Relaxed surfaces of W (Pm-3n)

Miller indices refer to the conventional cell with roughly a = 5.1 Å. A slab's termination, or an adsorbate's site, needn't be the most stable one. Unless it was free, the lattice is the bulk crystal's, which may come from another functional.

A (310) slab (W112), relaxed in r2SCAN:
112
Lattice="5.054 0 0 0 31.9644 0 0 0 25.9276" pbc="T T F"
W 1.251 29.626 7.667
W 3.803 29.626 7.667
W 2.527 0.302 7.944
W 2.527 16.572 7.896
W 0 4.519 7.991
W 0 20.498 8.006
W 2.527 3.19 8.19
W 2.527 19.232 8.169
W 0 11.224 8.341
W 0 27.229 8.305
W 0 2.141 8.607
W 2.527 5.901 8.561
W 0 18.083 8.624
W 2.527 21.889 8.577
W 1.257 8.808 9.11
W 3.797 8.808 9.11
W 1.255 24.814 9.14
W 3.799 24.814 9.14
W 2.527 27.5 9.23
W 2.527 11.503 9.308
W 0 31.659 9.286
W 0 15.676 9.383
W 2.527 14.385 9.597
W 0 6.416 9.695
W 0 22.42 9.712
W 2.527 30.374 9.879
W 0 13.225 10.082
W 2.527 1.227 10.199
W 2.527 17.214 10.181
W 0 29.217 10.255
W 1.271 3.999 10.581
W 3.783 3.999 10.581
W 1.269 19.994 10.584
W 3.785 19.994 10.584
W 2.527 6.749 10.918
W 0 10.808 10.942
W 2.527 22.752 10.924
W 0 26.816 11.019
W 0 1.601 11.37
W 2.527 9.577 11.378
W 0 17.608 11.368
W 2.527 25.584 11.429
W 2.527 12.408 11.693
W 0 8.374 11.777
W 0 24.378 11.807
W 2.527 28.347 11.77
W 1.269 15.171 12.089
W 3.785 15.171 12.089
W 1.265 31.152 12.21
W 3.789 31.152 12.21
W 2.527 2.025 12.602
W 0 5.991 12.559
W 2.527 18.009 12.609
W 0 21.977 12.563
W 0 12.801 12.897
W 2.527 4.795 12.964
W 2.527 20.777 12.964
W 0 28.752 13.031
W 2.527 7.564 13.326
W 2.527 23.545 13.318
W 0 3.598 13.368
W 0 19.577 13.365
W 1.265 10.402 13.718
W 3.789 10.402 13.718
W 1.269 26.383 13.838
W 3.785 26.383 13.838
W 0 17.176 14.121
W 0 1.216 14.151
W 2.527 13.207 14.157
W 2.527 29.146 14.235
W 2.527 0.012 14.55
W 2.527 15.97 14.498
W 0 7.988 14.557
W 0 23.945 14.56
W 0 14.738 14.908
W 2.527 2.84 15.01
W 2.527 18.802 15.003
W 0 30.745 14.985
W 1.271 5.59 15.347
W 3.783 5.59 15.347
W 1.269 21.559 15.343
W 3.785 21.559 15.343
W 2.527 8.362 15.729
W 0 12.336 15.672
W 2.527 24.34 15.746
W 0 28.329 15.845
W 2.527 11.18 16.049
W 0 3.173 16.232
W 0 19.134 16.216
W 2.527 27.169 16.331
W 0 25.878 16.545
W 0 9.895 16.642
W 2.527 30.05 16.62
W 2.527 14.054 16.698
W 1.257 0.782 16.817
W 3.797 0.782 16.817
W 1.255 16.74 16.787
W 3.799 16.74 16.787
W 0 7.448 17.32
W 0 23.471 17.303
W 2.527 3.689 17.367
W 2.527 19.665 17.35
W 0 14.325 17.623
W 0 30.33 17.586
W 2.527 6.399 17.737
W 2.527 22.322 17.759
W 0 5.071 17.936
W 0 21.056 17.922
W 2.527 9.287 17.983
W 2.527 24.982 18.032
W 1.251 11.928 18.26
W 3.803 11.928 18.26
